Relaxed crystal structures

La3CuON2 (P4/mmm), relaxed in r2SCAN:
{"group": "P4/mmm", "cell": {"a": 3.73, "c": 8.689}, "sites": [["Cu", "1a", 0, 0, 0], ["N", "2g", 0, 0, 0.2184], ["La", "2h", 0.5, 0.5, 0.2028], ["La", "1b", 0, 0, 0.5], ["O", "1d", 0.5, 0.5, 0.5]]}

Sr2La2CuO2N2 (I4/mmm), relaxed in r2SCAN:
{"group": "I4/mmm", "cell": {"a": 3.709, "c": 22.667}, "sites": [["Cu", "2a", 0, 0, 0], ["N", "4e", 0, 0, 0.0833], ["La", "4e", 0, 0, 0.4193], ["Sr", "4e", 0, 0, 0.1937], ["O", "4e", 0, 0, 0.3091]]}

Sr8La4Cu3O6N6 (Immm), relaxed in r2SCAN:
{"group": "Immm", "cell": {"a": 3.732, "b": 11.157, "c": 22.768}, "sites": [["Cu", "2a", 0, 0, 0], ["Cu", "4g", 0, 0.3263, 0], ["N", "4i", 0, 0, 0.0827], ["N", "8l", 0, 0.3233, 0.0821], ["Sr", "4i", 0, 0, 0.4173], ["La", "8l", 0, 0.3318, 0.4172], ["Sr", "4i", 0, 0, 0.1938], ["Sr", "8l", 0, 0.336, 0.1937], ["O", "4i", 0, 0, 0.3047], ["O", "8l", 0, 0.3327, 0.3093]]}

Ba8La4Cu3O6N6 (Immm), relaxed in r2SCAN:
{"group": "Immm", "cell": {"a": 3.86, "b": 11.713, "c": 23.716}, "sites": [["Cu", "2a", 0, 0, 0], ["Cu", "4g", 0, 0.3104, 0], ["N", "4i", 0, 0, 0.0788], ["N", "8l", 0, 0.3095, 0.0786], ["Ba", "4i", 0, 0, 0.4242], ["La", "8l", 0, 0.3365, 0.419], ["Ba", "4i", 0, 0, 0.1923], ["Ba", "8l", 0, 0.3337, 0.1892], ["O", "4i", 0, 0, 0.3115], ["O", "8l", 0, 0.3344, 0.3194]]}

Ca8Y4Cu3O6N6 (Immm), relaxed in r2SCAN:
{"group": "Immm", "cell": {"a": 3.444, "b": 10.342, "c": 21.894}, "sites": [["Cu", "2a", 0, 0, 0], ["Cu", "4g", 0, 0.3236, 0], ["N", "4i", 0, 0, 0.0872], ["N", "8l", 0, 0.3243, 0.0857], ["Ca", "4i", 0, 0, 0.4133], ["Y", "8l", 0, 0.333, 0.4119], ["Ca", "4i", 0, 0, 0.1963], ["Ca", "8l", 0, 0.3362, 0.1949], ["O", "4i", 0, 0, 0.3029], ["O", "8l", 0, 0.3331, 0.3063]]}

Ba10La2Cu3O6N6 (Immm), relaxed in r2SCAN:
{"group": "Immm", "cell": {"a": 3.925, "b": 11.931, "c": 23.811}, "sites": [["Cu", "2a", 0, 0, 0], ["Cu", "4g", 0, 0.3563, 0], ["N", "4i", 0, 0, 0.0766], ["N", "8l", 0, 0.3557, 0.0773], ["La", "4i", 0, 0, 0.4162], ["Ba", "8l", 0, 0.33, 0.421], ["Ba", "4i", 0, 0, 0.1892], ["Ba", "8l", 0, 0.3322, 0.1923], ["O", "4i", 0, 0, 0.3172], ["O", "8l", 0, 0.3332, 0.3088]]}

Sr10La2Cu3O6N6 (Immm), relaxed in r2SCAN:
{"group": "Immm", "cell": {"a": 3.731, "b": 11.203, "c": 22.891}, "sites": [["Cu", "2a", 0, 0, 0], ["Cu", "4g", 0, 0.3423, 0], ["N", "4i", 0, 0, 0.0797], ["N", "8l", 0, 0.3439, 0.0807], ["La", "4i", 0, 0, 0.4138], ["Sr", "8l", 0, 0.3339, 0.4166], ["Sr", "4i", 0, 0, 0.1928], ["Sr", "8l", 0, 0.3292, 0.1944], ["O", "4i", 0, 0, 0.309], ["O", "8l", 0, 0.3335, 0.3048]]}

Ba2La2CuO3N2 (Immm), relaxed in r2SCAN:
{"group": "Immm", "cell": {"a": 3.956, "b": 3.679, "c": 23.991}, "sites": [["Cu", "2a", 0, 0, 0], ["O", "2b", 0.5, 0, 0], ["N", "4i", 0, 0, 0.0827], ["La", "4i", 0, 0, 0.4226], ["Ba", "4i", 0, 0, 0.1892], ["O", "4i", 0, 0, 0.3216]]}

Sr10Ce2Cu3O6N6 (Immm), relaxed in r2SCAN:
{"group": "Immm", "cell": {"a": 3.681, "b": 11.082, "c": 22.911}, "sites": [["Cu", "2a", 0, 0, 0], ["Cu", "4g", 0, 0.3542, 0], ["N", "4i", 0, 0, 0.0813], ["N", "8l", 0, 0.3574, 0.0814], ["Ce", "4i", 0, 0, 0.4146], ["Sr", "8l", 0, 0.3351, 0.4177], ["Sr", "4i", 0, 0, 0.1907], ["Sr", "8l", 0, 0.3302, 0.1945], ["O", "4i", 0, 0, 0.3133], ["O", "8l", 0, 0.3324, 0.3048]]}

Ba10La2Cu3O6N6 (Immm), relaxed in PBEsol:
{"group": "Immm", "cell": {"a": 3.885, "b": 11.8, "c": 23.57}, "sites": [["Cu", "2a", 0, 0, 0], ["Cu", "4g", 0, 0.3569, 0], ["N", "4i", 0, 0, 0.0772], ["N", "8l", 0, 0.3558, 0.0777], ["La", "4i", 0, 0, 0.4164], ["Ba", "8l", 0, 0.3302, 0.421], ["Ba", "4i", 0, 0, 0.1891], ["Ba", "8l", 0, 0.3323, 0.1924], ["O", "4i", 0, 0, 0.3177], ["O", "8l", 0, 0.3327, 0.3095]]}

Ba6Sr4La2Cu3O6N6 (Immm), relaxed in PBEsol:
{"group": "Immm", "cell": {"a": 3.807, "b": 11.432, "c": 23.62}, "sites": [["Cu", "2a", 0, 0, 0], ["Cu", "4g", 0, 0.3433, 0], ["N", "4i", 0, 0, 0.077], ["N", "8l", 0, 0.3451, 0.0775], ["La", "4i", 0, 0, 0.4191], ["Sr", "8l", 0, 0.3334, 0.4201], ["Ba", "4i", 0, 0, 0.187], ["Ba", "8l", 0, 0.3309, 0.1913], ["O", "4i", 0, 0, 0.3224], ["O", "8l", 0, 0.3318, 0.3136]]}

Ba6Sr4La2Cu3O6N6 (Fmmm), relaxed in PBEsol:
{"group": "Fmmm", "cell": {"a": 5.381, "b": 16.133, "c": 23.63}, "sites": [["Cu", "4a", 0, 0, 0], ["Cu", "8h", 0, 0.339, 0], ["N", "8i", 0, 0, 0.0778], ["N", "16m", 0, 0.3412, 0.0771], ["La", "8i", 0, 0, 0.4202], ["Sr", "16m", 0, 0.3324, 0.4195], ["Ba", "8i", 0, 0, 0.1886], ["Ba", "16m", 0, 0.3317, 0.1905], ["O", "8i", 0, 0, 0.3235], ["O", "16m", 0, 0.334, 0.3132]]}

Ba6Sr4Ac2Cu3O6N6 (Immm), relaxed in PBEsol:
{"group": "Immm", "cell": {"a": 3.85, "b": 11.527, "c": 23.621}, "sites": [["Cu", "2a", 0, 0, 0], ["Cu", "4g", 0, 0.336, 0], ["N", "4i", 0, 0, 0.0773], ["N", "8l", 0, 0.3387, 0.0775], ["Ac", "4i", 0, 0, 0.4194], ["Sr", "8l", 0, 0.3363, 0.4194], ["Ba", "4i", 0, 0, 0.1881], ["Ba", "8l", 0, 0.3287, 0.192], ["O", "4i", 0, 0, 0.3192], ["O", "8l", 0, 0.3324, 0.3124]]}

Ba10Sr6La4Cu5O10N10 (Immm), relaxed in PBEsol:
{"group": "Immm", "cell": {"a": 3.806, "b": 19.049, "c": 23.59}, "sites": [["Cu", "2a", 0, 0, 0], ["Cu", "4g", 0, 0.2073, 0], ["Cu", "4g", 0, 0.3954, 0], ["N", "4i", 0, 0, 0.0771], ["N", "8l", 0, 0.2079, 0.078], ["N", "8l", 0, 0.3948, 0.0779], ["Sr", "4i", 0, 0, 0.42], ["La", "8l", 0, 0.1988, 0.419], ["Sr", "8l", 0, 0.4001, 0.4206], ["Ba", "4i", 0, 0, 0.1873], ["Ba", "8l", 0, 0.1983, 0.1894], ["Ba", "8l", 0, 0.4025, 0.1915], ["O", "4i", 0, 0, 0.3154], ["O", "8l", 0, 0.1996, 0.3215], ["O", "8l", 0, 0.3979, 0.3136]]}

Ba6Sr4Ac2Cu3O6N6 (Immm), relaxed in r2SCAN:
{"group": "Immm", "cell": {"a": 3.887, "b": 11.641, "c": 23.848}, "sites": [["Cu", "2a", 0, 0, 0], ["Cu", "4g", 0, 0.3357, 0], ["N", "4i", 0, 0, 0.0767], ["N", "8l", 0, 0.3391, 0.0771], ["Ac", "4i", 0, 0, 0.4191], ["Sr", "8l", 0, 0.336, 0.4195], ["Ba", "4i", 0, 0, 0.1879], ["Ba", "8l", 0, 0.3287, 0.1919], ["O", "4i", 0, 0, 0.3186], ["O", "8l", 0, 0.3326, 0.312]]}

Ba10La2Cu3O6N6 (C2/m), relaxed in r2SCAN:
{"group": "C2/m", "cell": {"a": 24.119, "b": 3.923, "c": 11.941, "beta": 99.53}, "sites": [["Cu", "2a", 0, 0, 0], ["Cu", "4i", 0.0001, 0, 0.3225], ["N", "4i", 0.0765, 0, 0.0479], ["N", "4i", 0.0771, 0, 0.3355], ["N", "4i", 0.0766, 0, 0.6915], ["La", "4i", 0.5826, 0, 0.1938], ["Ba", "4i", 0.5798, 0, 0.8622], ["Ba", "4i", 0.5788, 0, 0.5248], ["Ba", "4i", 0.1893, 0, 0.7293], ["Ba", "4i", 0.1922, 0, 0.0632], ["Ba", "4i", 0.1918, 0, 0.3983], ["O", "4i", 0.6816, 0, 0.2268], ["O", "4i", 0.6922, 0, 0.897], ["O", "4i", 0.6913, 0, 0.564]]}

Ba10La2Cu3O6N6 (Immm), relaxed in r2SCAN:
{"group": "Immm", "cell": {"a": 3.977, "b": 12.131, "c": 23.128}, "sites": [["Cu", "2a", 0, 0, 0], ["Cu", "4g", 0, 0.3363, 0], ["N", "4i", 0, 0, 0.0817], ["N", "8l", 0, 0.3361, 0.0789], ["Ba", "4i", 0, 0, 0.4196], ["Ba", "8l", 0, 0.3325, 0.4217], ["La", "4i", 0, 0, 0.1857], ["Ba", "8l", 0, 0.3382, 0.1928], ["O", "4i", 0, 0, 0.2978], ["O", "8l", 0, 0.3612, 0.3085]]}

Sr10Ce2Cu3O6N6 (C2/m), relaxed in r2SCAN:
{"group": "C2/m", "cell": {"a": 23.179, "b": 3.684, "c": 11.088, "beta": 99.18}, "sites": [["Cu", "2a", 0, 0, 0], ["Cu", "4i", -0.0002, 0, 0.3229], ["N", "4i", 0.0809, 0, 0.0496], ["N", "4i", 0.0822, 0, 0.3377], ["N", "4i", 0.0798, 0, 0.6931], ["Ce", "4i", 0.5846, 0, 0.1953], ["Sr", "4i", 0.5839, 0, 0.862], ["Sr", "4i", 0.5823, 0, 0.5274], ["Sr", "4i", 0.1914, 0, 0.7298], ["Sr", "4i", 0.1944, 0, 0.0631], ["Sr", "4i", 0.1942, 0, 0.4004], ["O", "4i", 0.6877, 0, 0.2286], ["O", "4i", 0.6952, 0, 0.8983], ["O", "4i", 0.6947, 0, 0.5652]]}
